Relaxed structures from a DFT study of these cases:
- an O vacancy with added H near the interface of amorphous Al2O3 on amorphous InGa3Zn2O8
- an O vacancy near the interface of amorphous Al2O3 on amorphous InGa3Zn2O8

They can include metastable forms and reference structures, such as a clean host or a free molecule. Learned potentials proposed many of the starting structures, and made any amorphous part.

A periodic cell (Al52Ga30HIn10O157Zn20, charge +1), relaxed in HSE06:
270
Lattice="11 0 0 0 11 0 0 0 25.3497" pbc="T T T"
O 7.866 9.341 0.056
Ga 8.388 3.801 0.201
O 0.238 9.897 0.26
In 2.588 3.969 0.387
Zn 7.425 0.215 0.667
Zn 3.589 0.719 0.67
H 7.52 6.541 0.769
O 6.605 6.942 0.793
Ga 9.521 9.06 0.882
Ga 5.647 5.178 1.008
O 3.821 5.576 1.032
O 8.806 5.478 1.087
Ga 3.179 7.346 1.101
O 5.812 3.208 1.24
In 10.859 6.151 1.208
O 1.363 7.678 1.221
O 9.073 2.859 1.623
O 0.289 0.933 1.737
O 2.927 2.367 1.664
Zn 0.031 2.859 1.659
O 3.231 10.152 1.742
Zn 1.353 10.078 1.911
O 8.89 10.471 2.087
O 6.245 0.317 2.208
O 0.677 4.528 2.367
O 9.645 7.729 2.37
Ga 6.034 2.058 2.644
O 4.066 7.836 2.655
O 6.062 5.615 2.851
Zn 8.254 6.242 2.872
Ga 10.121 0.366 3.133
Zn 8.785 3.543 3.366
Ga 5.8 7.476 3.351
In 7.185 9.77 3.426
Ga 2.808 2.103 3.467
Ga 3.814 9.984 3.46
O 0.257 9.853 3.575
O 4.633 2.578 3.857
O 0.962 6.795 3.891
Ga 10.659 8.08 3.924
O 7.247 2.45 3.956
Zn 4.825 4.655 3.953
O 2.722 0.414 4.07
Ga 1.244 4.893 4.094
Zn 2.861 7.186 4.234
O 9.936 1.846 4.269
O 8.695 5.158 4.369
O 5.325 9.957 4.477
O 1.734 3.03 4.576
O 3.109 5.269 4.619
O 2.911 8.972 4.943
O 8.547 10.647 4.861
O 5.109 7.32 5.118
Zn 1.505 10.35 5.086
Ga 8.234 1.477 5.22
Ga 5.437 2.475 5.578
O 5.869 4.281 5.65
O 9.953 8.022 5.596
O 0.501 4.74 5.83
Zn 10.653 2.951 5.891
Ga 4.537 8.936 5.968
O 6.602 1.191 6.163
In 7.766 4.937 6.289
Zn 4.766 5.965 6.403
O 8.73 2.834 6.491
In 2.404 3.89 6.535
Zn 10.705 6.375 6.584
O 4.001 2.461 6.744
In 9.061 9.584 6.67
O 0.535 10.319 6.695
O 4.468 10.492 7.033
O 7.045 9.2 7.22
O 0.924 2.498 7.448
Ga 6.252 10.832 7.402
O 9.17 5.729 7.483
O 1.275 7.106 7.484
O 6.27 6.064 7.632
O 3.601 5.136 7.709
Zn 1.466 0.619 7.78
O 4.171 8.08 7.761
Ga 0.808 8.793 7.798
O 8.83 0.265 8.062
Ga 4.409 1.935 8.455
In 8.011 2.205 8.481
O 10.057 8.886 8.473
O 6.087 1.176 8.726
Zn 2.833 6.737 8.686
Ga 3.816 9.804 8.698
In 6.146 7.849 8.778
O 3.106 0.775 8.915
O 7.093 4.012 8.941
Ga 5.407 4.861 8.904
O 1.989 9.566 8.921
Ga 0.34 2.763 9.225
Zn 8.767 5.128 9.25
O 9.611 3.225 9.528
O 4.465 3.335 9.635
O 5.447 9.708 9.632
O 0.228 0.895 9.697
O 1.592 3.976 9.831
Ga 9.583 10.929 9.761
Ga 9.464 7.927 9.923
O 4.849 6.319 9.954
O 7.75 7.325 9.972
Zn 1.896 0.089 10.393
O 10.032 6.253 10.378
Zn 6.28 0.244 10.575
O 8.209 1 10.554
O 2.084 6.946 10.613
Ga 3.069 3.375 10.825
O 9.789 9.485 10.992
In 0.724 5.437 11.159
O 2.969 9.825 11.335
O 2.441 1.789 11.546
In 9.136 2.571 11.67
Zn 7.856 6.312 11.748
Ga 4.461 6.368 11.761
Ga 2.205 8.294 11.896
O 10.969 3.546 11.978
O 3.568 4.681 12.041
O 5.33 1.027 12.08
O 8.212 4.445 12.152
O 6.093 6.901 12.424
Zn 3.69 0.16 12.534
O 10.319 1.106 12.848
Ga 1.099 1.572 12.846
Ga 9.87 9.101 12.847
O 3.509 7.471 12.964
O 8.518 7.841 12.965
O 0.647 8.328 12.998
O 0.627 5.649 13.274
Ga 6.203 1.861 13.424
O 1.994 0.091 13.53
Ga 6.764 8.24 13.547
O 8.048 2.11 13.624
O 6.01 3.668 13.697
Al 0.063 4.059 13.686
Zn 4.138 4.149 13.772
Al 7.84 4.084 13.843
O 6.592 10.033 13.79
O 1.305 2.882 14.086
Al 0.729 7.054 14.273
O 9.745 10.024 14.435
Ga 9.475 0.945 14.594
O 9.569 4.034 14.612
O 7.532 5.597 14.814
Al 3.769 7.493 14.804
O 4.245 5.711 15.024
O 5.55 1.359 15.13
O 5.81 7.615 15.1
O 3.407 9.295 15.079
Al 2.049 10.477 15.154
O 2.126 6.781 15.254
O 10.368 7.277 15.333
Al 6.518 10.845 15.321
O 3.337 3.435 15.507
Al 5.913 5.795 15.638
Al 8.811 6.491 15.745
O 8.109 0.377 15.915
O 10.583 1.907 15.899
Al 1.498 2.522 15.855
Al 2.602 5.134 15.896
Al 10 8.991 15.934
O 2.337 0.963 16.046
O 0.729 9.648 16.04
O 8.319 8.216 16.096
Al 4.843 2.705 16.169
O 0.911 4.285 16.154
Al 9.902 3.571 16.406
O 5.876 4.132 16.495
O 5.795 9.81 16.526
Al 6.644 8.217 16.737
Al 4.129 9.358 16.709
O 8.185 2.88 16.96
O 9.074 5.186 16.951
O 4.14 7.656 17.018
O 6.767 6.379 17.189
Al 7.403 4.425 17.363
Al 8.087 1.22 17.476
O 2.744 5.324 17.636
O 2.985 10.194 17.634
O 4.41 1.947 17.662
O 1.655 2.525 17.815
Al 1.228 9.61 17.767
Al 2.787 1.019 17.911
O 10.302 9.102 18.112
O 10.413 3.455 18.228
Al 1.29 4.345 18.222
Al 2.996 6.991 18.173
O 6.653 0.639 18.337
O 1.522 7.956 18.252
O 9.478 0.806 18.489
O 6.957 8.55 18.462
O 1.014 0.185 18.596
Al 0.045 1.798 18.558
O 0.239 5.728 18.608
Al 7.37 6.851 18.931
Al 9.586 5.055 18.956
Al 10.873 7.432 18.964
O 7.605 4.786 19.09
O 9.112 6.862 19.101
Al 5.24 1.571 19.204
Al 9.574 10.236 19.34
Al 6.5 10.086 19.358
O 3.516 0.93 19.667
O 4.875 9.356 19.717
O 3.607 6.819 19.802
O 2.022 4.247 20.041
O 6.026 2.943 20.143
O 6.114 6.48 20.142
O 8.067 10.061 20.228
O 0.601 1.867 20.266
Al 1.122 0.12 20.472
Al 6.285 4.722 20.51
O 5.831 0.488 20.626
O 2.258 9.72 20.636
O 9.89 4.682 20.681
O 0.314 7.474 20.686
Al 5.036 7.846 20.699
Al 3.918 10.498 20.688
Al 3.065 5.492 20.804
O 10.57 10.304 20.757
Al 1.456 3.023 21.202
Al 6.667 1.844 21.468
O 4.508 4.685 21.494
Al 0.203 5.769 21.498
Al 1.844 8.115 21.551
O 6.332 8.602 21.758
O 1.931 6.223 21.925
Al 7.721 9.579 21.896
O 8.343 2.334 21.966
O 7.294 4.855 22.028
O 3.708 8.114 21.965
Al 8.984 4.177 22.132
O 2.818 2.418 22.23
O 1.128 0.364 22.276
O 0.571 3.945 22.376
O 4.032 10.919 22.507
Al 4.24 3.368 22.648
Al 10.742 10.169 22.567
O 9.235 9.065 22.674
O 5.723 2.434 22.849
O 10.023 5.978 22.793
O 7.214 0.092 22.88
Al 2.585 0.808 23.044
O 0.893 8.786 23.057
Al 6.713 5.735 23.445
Al 9.469 7.468 23.439
Al 8.531 1.35 23.458
Al 5.488 10.843 23.547
Al 4.258 8.011 23.589
O 10.041 0.482 23.837
O 7.811 7.063 23.821
O 9.349 3.746 23.919
O 5.318 6.669 23.857
Al 0.116 3.975 24.036
O 5.411 9.22 24.28
O 4.133 3.513 24.405
O 2.145 0.561 24.7
O 2.919 8.058 24.731
Al 5.801 2.637 24.761
O 6.703 4.491 24.777
Al 6.727 8.12 24.757
Al 1.078 8.412 24.826
O 5.196 0.912 24.929
O 7.614 1.912 24.888
O 0.987 5.142 25.03
O 10.314 7.688 24.997
O 0.549 2.593 25.06
Al 0.405 0.764 25.161

A periodic cell (Al52Ga30HIn10O157Zn20, charge +1), relaxed in HSE06:
270
Lattice="11 0 0 0 11 0 0 0 25.3497" pbc="T T T"
Ga 8.396 3.882 0.22
O 7.907 9.403 0.154
O 0.254 9.916 0.251
In 2.497 3.889 0.386
Zn 7.543 0.305 0.707
Zn 3.585 0.688 0.664
H 6.04 7.278 0.796
Ga 5.493 5.006 0.94
Ga 9.579 9.085 0.916
O 3.716 5.517 1.01
Ga 3.187 7.309 1.043
O 5.749 3.106 1.194
O 8.934 5.444 1.155
In 10.919 6.17 1.219
O 1.392 7.728 1.205
O 9.001 2.812 1.601
O 0.336 0.959 1.74
O 2.957 2.321 1.672
Zn 10.95 2.862 1.67
O 3.246 10.131 1.741
Zn 1.376 9.923 1.89
O 8.954 10.54 2.138
O 6.26 0.321 2.188
O 0.76 4.482 2.318
O 9.829 7.797 2.319
Ga 6.024 2.051 2.643
O 5.93 5.537 2.696
O 3.955 7.791 2.667
Zn 8.281 6.402 2.754
O 7.221 7.985 3.095
Ga 10.229 0.401 3.158
Zn 8.707 3.64 3.284
Ga 5.593 7.296 3.36
Ga 3.831 9.904 3.444
Ga 2.811 2.042 3.461
In 7.279 9.992 3.476
O 0.335 9.868 3.6
O 7.27 2.443 3.925
O 4.639 2.546 3.858
Zn 4.783 4.589 3.919
O 0.935 6.742 3.875
Ga 10.695 8.093 3.938
O 2.848 0.373 4.128
Ga 1.246 4.829 4.068
O 9.972 1.876 4.279
O 8.644 5.226 4.287
Zn 2.789 7.14 4.288
O 5.4 9.704 4.36
O 1.74 2.969 4.576
O 3.088 5.219 4.617
O 8.624 10.69 4.93
O 2.945 8.925 4.965
O 5.082 7.193 5.146
Zn 1.581 10.345 5.117
Ga 8.27 1.523 5.221
Ga 5.445 2.457 5.577
O 5.884 4.264 5.605
O 10.003 8.034 5.611
O 0.493 4.715 5.803
Zn 10.658 2.934 5.892
Ga 4.582 8.846 5.963
O 6.601 1.138 6.088
In 7.789 4.98 6.205
Zn 4.772 5.849 6.443
O 8.711 2.86 6.504
In 2.396 3.87 6.525
Zn 10.727 6.361 6.576
O 4.016 2.46 6.742
In 9.098 9.58 6.699
O 0.574 10.309 6.702
O 4.51 10.443 6.966
O 7.072 9.178 7.204
Ga 6.278 10.816 7.388
O 0.929 2.492 7.454
O 9.172 5.725 7.457
O 1.302 7.092 7.467
O 3.562 5.103 7.726
O 6.29 5.998 7.656
Zn 1.471 0.618 7.788
O 4.208 8.048 7.762
Ga 0.838 8.776 7.8
O 8.847 0.266 8.079
Ga 4.423 1.94 8.451
In 8.035 2.22 8.504
O 10.092 8.874 8.481
O 6.109 1.187 8.682
Zn 2.843 6.708 8.696
Ga 3.845 9.793 8.651
In 6.167 7.828 8.769
O 3.139 0.746 8.884
O 2.031 9.531 8.925
Ga 5.473 4.84 8.987
O 7.133 3.999 9.1
Ga 0.367 2.757 9.239
Zn 8.791 5.137 9.237
O 9.644 3.224 9.531
O 4.482 3.321 9.65
O 5.481 9.725 9.583
O 0.259 0.882 9.696
O 1.609 3.975 9.843
Ga 9.597 10.943 9.781
Ga 9.482 7.931 9.934
O 4.863 6.311 9.968
O 7.768 7.325 9.968
Zn 1.936 0.072 10.385
O 10.06 6.256 10.358
Zn 6.286 0.255 10.56
O 8.215 1.016 10.556
O 2.106 6.938 10.628
Ga 3.08 3.372 10.837
O 9.792 9.492 10.997
In 0.734 5.435 11.173
O 2.991 9.816 11.351
O 2.444 1.781 11.535
In 9.136 2.594 11.676
Zn 7.847 6.319 11.752
Ga 4.451 6.376 11.774
Ga 2.208 8.295 11.908
O 10.975 3.553 11.99
O 3.571 4.681 12.048
O 5.334 1.029 12.07
O 8.221 4.463 12.163
O 6.088 6.919 12.419
Zn 3.699 0.155 12.551
O 10.314 1.109 12.841
Ga 1.096 1.57 12.838
Ga 9.867 9.108 12.855
O 3.503 7.471 12.983
O 8.51 7.854 12.961
O 0.642 8.331 13.001
O 0.627 5.654 13.285
Ga 6.201 1.867 13.419
O 1.993 0.092 13.529
O 8.045 2.116 13.622
Ga 6.756 8.249 13.552
O 6.009 3.675 13.688
Al 0.067 4.063 13.706
Al 7.837 4.094 13.848
Zn 4.137 4.154 13.784
O 6.579 10.042 13.792
O 1.307 2.874 14.083
Al 0.72 7.061 14.282
O 9.736 10.033 14.439
Ga 9.466 0.953 14.592
O 9.56 4.037 14.614
O 7.523 5.609 14.811
Al 3.761 7.5 14.827
O 4.236 5.716 15.032
O 5.538 1.367 15.123
O 5.8 7.621 15.102
O 3.399 9.307 15.085
Al 2.04 10.485 15.157
O 2.115 6.788 15.265
O 10.356 7.288 15.337
Al 6.505 10.852 15.324
O 3.328 3.44 15.51
Al 5.906 5.799 15.64
Al 8.798 6.5 15.751
O 8.096 0.386 15.915
O 10.572 1.913 15.897
Al 1.486 2.525 15.855
Al 2.587 5.135 15.896
Al 9.989 9.002 15.944
O 2.328 0.97 16.049
O 0.718 9.659 16.041
O 0.893 4.29 16.13
O 8.306 8.226 16.096
Al 4.832 2.709 16.171
Al 9.89 3.579 16.407
O 5.869 4.134 16.492
O 5.782 9.817 16.527
Al 6.634 8.224 16.739
Al 4.115 9.37 16.72
O 8.175 2.886 16.962
O 9.059 5.191 16.951
O 4.115 7.662 17.01
O 6.755 6.385 17.186
Al 7.39 4.428 17.371
Al 8.072 1.226 17.477
O 2.721 5.326 17.636
O 2.969 10.205 17.641
O 4.399 1.954 17.664
O 1.639 2.535 17.812
Al 1.213 9.624 17.77
Al 2.774 1.032 17.916
O 10.283 9.117 18.105
O 10.403 3.467 18.229
Al 1.271 4.352 18.237
Al 2.967 6.996 18.164
O 1.499 7.966 18.244
O 6.639 0.644 18.335
O 9.463 0.818 18.491
O 6.935 8.551 18.464
O 0.994 0.198 18.6
Al 0.03 1.809 18.562
O 0.22 5.74 18.604
Al 7.348 6.85 18.933
Al 9.566 5.067 18.956
Al 10.851 7.444 18.958
O 7.591 4.795 19.096
O 9.092 6.875 19.092
Al 5.229 1.579 19.209
Al 9.558 10.247 19.341
Al 6.482 10.09 19.36
O 3.501 0.943 19.669
O 4.849 9.366 19.697
O 3.571 6.828 19.795
O 1.991 4.254 20.041
O 6.021 2.949 20.146
O 6.077 6.474 20.123
O 8.054 10.065 20.223
O 0.581 1.882 20.271
Al 1.096 0.136 20.478
Al 6.248 4.731 20.533
O 5.82 0.493 20.623
O 2.23 9.732 20.62
O 9.86 4.705 20.683
O 0.284 7.5 20.681
Al 5.01 7.848 20.675
Al 3.89 10.497 20.674
Al 3.03 5.502 20.801
O 10.543 10.32 20.767
Al 1.424 3.045 21.215
Al 6.649 1.851 21.471
O 4.47 4.672 21.462
Al 0.147 5.814 21.508
Al 1.83 8.131 21.539
O 6.325 8.585 21.713
O 1.891 6.24 21.919
O 3.696 8.13 21.945
Al 7.703 9.569 21.887
O 8.321 2.354 21.974
Al 8.953 4.221 22.145
O 7.26 4.891 22.066
O 1.112 0.38 22.278
O 2.79 2.447 22.252
O 0.525 3.974 22.378
O 4.015 10.918 22.486
Al 10.723 10.174 22.573
Al 4.219 3.4 22.668
O 9.201 9.06 22.697
O 5.705 2.458 22.85
O 9.914 6.014 22.776
O 7.199 0.084 22.864
Al 2.579 0.819 23.034
O 0.897 8.815 23.039
Al 8.514 1.348 23.445
Al 6.673 5.769 23.492
Al 9.375 7.476 23.504
Al 5.474 10.779 23.516
Al 4.273 7.929 23.559
O 5.146 6.466 23.772
O 10.03 0.494 23.85
O 9.325 3.772 23.934
Al 0.089 3.993 24.04
O 7.716 7.104 24.002
O 5.436 9.151 24.228
O 4.126 3.491 24.437
O 2.145 0.581 24.691
Al 5.768 2.536 24.741
O 2.922 8.046 24.694
Al 1.081 8.416 24.786
O 5.167 0.839 24.891
O 7.583 1.907 24.861
O 6.714 4.572 24.871
O 0.973 5.167 25.002
O 10.328 7.707 24.981
Al 6.73 8.209 24.987
O 0.552 2.617 25.069
Al 0.42 0.774 25.176

A periodic cell (Al52Ga30HIn10O157Zn20, charge +2, net moment 1 μB), relaxed in HSE06:
270
Lattice="11 0 0 0 11 0 0 0 25.3497" pbc="T T T"
O 7.784 9.373 0.096
Ga 8.362 3.818 0.19
O 0.207 9.91 0.23
In 2.557 3.929 0.385
Zn 7.177 0.231 0.506
Zn 3.598 0.682 0.644
H 7.507 6.568 0.773
O 6.594 6.973 0.832
Ga 9.477 9.094 0.85
Ga 5.626 5.229 1.009
O 3.79 5.556 1.013
O 8.764 5.488 1.106
Ga 3.095 7.287 1.086
O 5.825 3.275 1.232
In 10.805 6.156 1.212
O 1.296 7.7 1.228
O 2.976 2.321 1.648
Zn 0.003 2.847 1.617
O 9.065 2.872 1.607
O 0.343 0.938 1.733
O 3.215 10.098 1.69
Zn 1.336 9.963 1.862
O 8.949 10.506 2.099
O 6.231 0.395 2.206
O 0.672 4.501 2.315
O 9.56 7.779 2.361
Ga 6.049 2.143 2.633
O 3.886 7.752 2.705
O 5.984 5.683 2.905
Zn 8.165 6.28 2.876
Ga 10.207 0.394 3.135
Zn 8.806 3.56 3.348
Ga 2.846 2.017 3.44
Ga 3.816 9.808 3.382
In 7.328 9.997 3.352
Ga 5.557 7.447 3.546
O 0.306 9.847 3.58
O 4.638 2.597 3.844
O 7.27 2.472 3.947
O 0.808 6.735 3.874
Ga 10.584 8.1 3.914
Zn 4.758 4.645 3.976
O 2.939 0.326 4.1
Ga 1.182 4.794 4.052
O 5.495 9.361 4.053
O 9.929 1.854 4.281
O 8.657 5.172 4.347
Zn 2.655 7.12 4.28
O 1.729 2.92 4.531
O 3.011 5.224 4.553
O 8.591 10.657 4.893
O 2.945 8.891 4.97
Zn 1.592 10.355 5.075
Ga 8.209 1.474 5.223
O 5.063 7.151 5.325
Ga 5.412 2.425 5.566
O 9.882 8.011 5.582
O 5.86 4.23 5.664
O 0.417 4.653 5.766
Zn 10.594 2.878 5.938
O 6.507 1.02 5.986
Ga 4.382 8.667 6.172
In 7.765 4.922 6.253
O 8.643 2.799 6.523
In 2.328 3.806 6.48
Zn 10.68 6.343 6.512
Zn 4.748 5.716 6.573
O 0.55 10.311 6.635
O 3.985 2.426 6.728
In 9.043 9.562 6.697
O 4.455 10.335 6.968
O 7.042 9.145 7.248
O 0.91 2.433 7.447
O 1.245 7.127 7.372
Ga 6.213 10.769 7.372
O 9.17 5.677 7.463
O 3.348 5.101 7.67
Zn 1.48 0.554 7.803
O 6.275 5.923 7.756
Ga 0.79 8.796 7.755
O 4.115 7.999 7.946
O 8.874 0.252 8.065
Ga 4.429 1.967 8.445
In 8.069 2.176 8.548
O 10.067 8.884 8.481
O 6.114 1.19 8.623
Zn 2.698 6.649 8.678
In 6.156 7.808 8.84
Ga 3.808 9.803 8.772
O 3.179 0.751 8.915
O 1.958 9.617 8.866
Ga 0.413 2.733 9.245
Ga 5.649 4.817 9.188
O 7.25 3.956 9.255
Zn 8.896 5.097 9.265
O 9.698 3.198 9.539
O 4.516 3.35 9.639
O 5.497 9.742 9.589
O 0.27 0.873 9.711
Ga 9.623 10.911 9.766
O 1.634 3.966 9.851
Ga 9.497 7.931 9.947
O 7.782 7.341 10.007
O 4.952 6.279 10.059
Zn 1.928 0.108 10.416
O 10.096 6.259 10.353
O 8.238 1.002 10.543
Zn 6.319 0.259 10.554
O 2.079 6.943 10.596
Ga 3.111 3.388 10.841
O 9.829 9.487 11.003
In 0.751 5.422 11.195
O 3.028 9.801 11.269
O 2.474 1.793 11.536
In 9.165 2.589 11.683
Zn 7.887 6.327 11.781
Ga 4.51 6.368 11.843
Ga 2.228 8.291 11.881
O 0.003 3.552 12.01
O 5.36 1.033 12.055
O 3.591 4.684 12.065
O 8.266 4.472 12.173
Zn 3.732 0.139 12.517
O 6.137 6.919 12.476
O 10.344 1.107 12.845
Ga 1.124 1.58 12.843
Ga 9.905 9.122 12.865
O 3.523 7.49 12.972
O 8.555 7.863 12.979
O 0.68 8.342 12.996
O 0.651 5.661 13.298
Ga 6.226 1.87 13.411
O 2.029 0.08 13.494
O 8.07 2.119 13.616
Ga 6.808 8.268 13.579
O 6.035 3.68 13.67
Al 0.095 4.07 13.728
Zn 4.159 4.14 13.796
O 6.611 10.06 13.792
Al 7.861 4.099 13.852
O 1.336 2.876 14.09
Al 0.75 7.076 14.286
O 9.766 10.043 14.452
Ga 9.492 0.958 14.599
O 9.583 4.042 14.625
O 7.548 5.613 14.821
Al 3.787 7.517 14.825
O 4.263 5.73 15.018
O 5.562 1.381 15.117
O 5.824 7.64 15.112
O 3.434 9.322 15.074
Al 2.068 10.491 15.134
O 2.146 6.806 15.266
O 10.387 7.298 15.343
Al 6.53 10.87 15.324
O 3.354 3.452 15.515
Al 5.928 5.818 15.639
Al 8.829 6.51 15.746
O 8.118 0.404 15.916
O 10.596 1.922 15.908
Al 1.514 2.535 15.859
Al 2.617 5.153 15.896
O 2.351 0.974 16.034
Al 10.018 9.009 15.959
O 0.758 9.659 16.028
O 0.925 4.305 16.127
O 8.328 8.232 16.09
Al 4.86 2.721 16.169
Al 9.905 3.586 16.411
O 5.888 4.15 16.487
O 5.811 9.836 16.53
Al 6.658 8.239 16.738
Al 4.144 9.386 16.709
O 8.192 2.904 16.967
O 9.082 5.207 16.958
O 4.141 7.68 17.01
O 6.77 6.4 17.195
Al 7.407 4.451 17.364
Al 8.092 1.244 17.476
O 2.751 5.343 17.636
O 3.005 10.216 17.643
O 4.42 1.964 17.657
O 1.666 2.544 17.805
Al 1.25 9.634 17.754
Al 2.798 1.04 17.904
O 10.299 9.125 18.078
O 10.43 3.478 18.222
Al 1.297 4.365 18.221
Al 2.999 7.013 18.169
O 6.657 0.668 18.337
O 1.527 7.982 18.253
O 9.48 0.824 18.486
Al 0.049 1.813 18.541
O 6.962 8.576 18.462
O 1.019 0.204 18.584
O 0.247 5.753 18.598
Al 9.592 5.083 18.942
Al 7.374 6.877 18.932
Al 10.877 7.456 18.948
O 7.602 4.818 19.092
O 9.117 6.89 19.091
Al 5.243 1.599 19.203
Al 6.502 10.116 19.348
Al 9.567 10.248 19.324
O 3.521 0.959 19.663
O 4.884 9.384 19.725
O 3.61 6.846 19.802
O 2.021 4.271 20.037
O 6.014 2.983 20.137
O 6.122 6.521 20.157
O 8.064 10.074 20.226
O 0.597 1.885 20.254
Al 1.109 0.139 20.459
Al 6.287 4.759 20.504
O 5.844 0.524 20.63
O 2.253 9.744 20.629
O 9.891 4.707 20.666
O 0.305 7.501 20.674
Al 5.032 7.877 20.709
O 10.564 10.313 20.741
Al 3.906 10.523 20.671
Al 3.059 5.519 20.802
Al 1.439 3.05 21.19
Al 6.667 1.894 21.454
O 4.502 4.723 21.51
Al 0.192 5.8 21.481
Al 1.832 8.137 21.536
O 6.308 8.648 21.799
O 1.917 6.247 21.917
Al 7.712 9.612 21.895
O 8.339 2.374 21.959
O 7.29 4.888 22.026
O 3.693 8.133 21.969
Al 8.989 4.224 22.128
O 2.799 2.441 22.218
O 1.109 0.382 22.266
O 0.556 3.97 22.369
O 4.018 10.949 22.488
Al 4.221 3.386 22.636
Al 10.727 10.189 22.552
O 9.22 9.091 22.678
O 5.707 2.453 22.839
O 9.994 5.999 22.771
O 7.222 0.114 22.896
Al 2.568 0.831 23.021
O 0.872 8.801 23.042
Al 6.694 5.769 23.433
Al 9.44 7.487 23.423
Al 8.537 1.397 23.45
Al 5.481 10.852 23.495
Al 4.217 8.04 23.6
O 10.038 0.515 23.833
O 7.791 7.091 23.835
O 9.351 3.769 23.923
O 5.321 6.732 23.899
Al 0.116 3.997 24.03
O 5.358 9.259 24.296
O 4.112 3.499 24.4
O 2.155 0.556 24.68
Al 5.795 2.685 24.734
O 2.865 8.031 24.731
O 6.677 4.531 24.759
Al 6.665 8.125 24.751
Al 1.032 8.411 24.798
O 5.255 0.905 24.933
O 7.597 1.976 24.863
O 0.585 2.605 25.041
O 0.969 5.165 25.038
O 10.27 7.703 24.989
Al 0.417 0.768 25.143
